Relaxed crystal structures

MgCdTe2 (I-42d), relaxed in HSE06+D3:
{"group": "I-42d", "cell": {"a": 6.397, "c": 12.834}, "sites": [["Mg", "4a", 0, 0, 0], ["Cd", "4b", 0, 0, 0.5], ["Te", "8d", 0.2429, 0.25, 0.125]]}

MgCdTe2 (I-42d), relaxed in HSEsol:
{"group": "I-42d", "cell": {"a": 6.446, "c": 12.925}, "sites": [["Mg", "4a", 0, 0, 0], ["Cd", "4b", 0, 0, 0.5], ["Te", "8d", 0.2456, 0.25, 0.125]]}

LiCd2AlTe4 (I-42m), relaxed in HSE06+D3:
{"group": "I-42m", "cell": {"a": 6.345, "c": 12.175}, "sites": [["Li", "2a", 0, 0, 0], ["Al", "2b", 0, 0, 0.5], ["Cd", "4d", 0, 0.5, 0.25], ["Te", "8i", 0.256, 0.256, 0.1142]]}

Cd2SiTe4 (I-4), relaxed in HSE06+D3:
{"group": "I-4", "cell": {"a": 6.033, "c": 11.776}, "sites": [["Si", "2a", 0, 0, 0], ["Cd", "2b", 0, 0, 0.5], ["Cd", "2c", 0, 0.5, 0.25], ["Te", "8g", 0.2605, 0.1919, 0.1332]]}

Cd4Al6Te13 (I-43m), relaxed in HSE06+D3:
{"group": "I-43m", "cell": {"a": 11.836}, "sites": [["Al", "12d", 0.25, 0.5, 0], ["Cd", "8c", 0.1371, 0.1371, 0.1371], ["Te", "24g", 0.1321, 0.1321, 0.3748], ["Te", "2a", 0, 0, 0]]}

Cd2Al2Te5 (C2), relaxed in HSE06+D3:
{"group": "I2", "cell": {"a": 9.409, "b": 6.12, "c": 9.727, "beta": 88.54}, "sites": [["Al", "4c", 0.3947, 0, 0.2062], ["Cd", "4c", 0.7914, -0.0357, 0.3976], ["Te", "4c", 0.177, 0.2057, 0.1096], ["Te", "4c", 0.9229, 0.7479, 0.1808], ["Te", "2b", 0, 0.2634, 0.5]]}

LiMg2Cd2AlTe6 (C2), relaxed in HSE06+D3:
{"group": "C2", "cell": {"a": 6.335, "b": 18.537, "c": 6.352, "beta": 89.92}, "sites": [["Li", "2a", 0, 0, 0], ["Al", "2b", 0, 0.498, 0.5], ["Mg", "2a", 0, 0.6589, 0], ["Mg", "2b", 0, 0.1615, 0.5], ["Cd", "2a", 0, 0.3367, 0], ["Cd", "2b", 0, 0.832, 0.5], ["Te", "4c", 0.2556, 0.0744, 0.258], ["Te", "4c", 0.2486, 0.2449, 0.7564], ["Te", "4c", 0.2482, 0.4237, 0.2565]]}

LiCd2AlTe4 (Pmn21), relaxed in HSE06+D3:
{"group": "Pmn2_1", "cell": {"a": 8.932, "b": 7.573, "c": 7.253}, "sites": [["Cd", "4b", 0.2475, 0.3264, 0], ["Al", "2a", 0, 0.8279, -0.0042], ["Li", "2a", 0, 0.1616, 0.4928], ["Te", "4b", 0.2547, 0.321, 0.3853], ["Te", "2a", 0, 0.838, 0.3528], ["Te", "2a", 0, 0.1448, 0.8609]]}

CsCd4Al5Te12 (P1), relaxed in HSE06+D3:
{"group": "P1", "cell": {"a": 9.344, "b": 9.603, "c": 9.548, "alpha": 107.84, "beta": 106.84, "gamma": 107.84}, "sites": [["Cs", "1a", 0.0143, 0.0072, 0.0117], ["Cd", "1a", 0.3414, 0.9487, 0.4995], ["Cd", "1a", 0.4032, 0.6313, 0.7106], ["Cd", "1a", 0.501, 0.3395, 0.9395], ["Cd", "1a", 0.5615, 0.0235, 0.1876], ["Al", "1a", 0.6326, 0.7119, 0.4033], ["Al", "1a", 0.712, 0.4099, 0.6318], ["Al", "1a", 0.935, 0.4638, 0.3148], ["Al", "1a", 0.0191, 0.173, 0.5602], ["Al", "1a", 0.1807, 0.5648, 0.0211], ["Te", "1a", 0.066, 0.6843, 0.2246], ["Te", "1a", 0.1453, 0.3587, 0.4358], ["Te", "1a", 0.2067, 0.0685, 0.7112], ["Te", "1a", 0.2749, 0.775, 0.9155], ["Te", "1a", 0.3757, 0.4577, 0.1633], ["Te", "1a", 0.4463, 0.1824, 0.3898], ["Te", "1a", 0.5906, 0.8729, 0.6448], ["Te", "1a", 0.6699, 0.5804, 0.8695], ["Te", "1a", 0.7161, 0.2123, 0.0559], ["Te", "1a", 0.7891, 0.9084, 0.3031], ["Te", "1a", 0.8592, 0.6226, 0.538], ["Te", "1a", 0.9172, 0.3037, 0.7724]]}

LiMg2Cd2AlTe6 (C222), relaxed in HSE06+D3:
{"group": "C222", "cell": {"a": 6.333, "b": 18.597, "c": 6.33}, "sites": [["Li", "2a", 0, 0, 0], ["Al", "2c", 0.5, 0, 0.5], ["Cd", "4h", 0, 0.165, 0.5], ["Mg", "4g", 0, 0.3391, 0], ["Te", "8l", 0.2566, 0.0754, 0.2546], ["Te", "4k", 0.25, 0.25, 0.764]]}
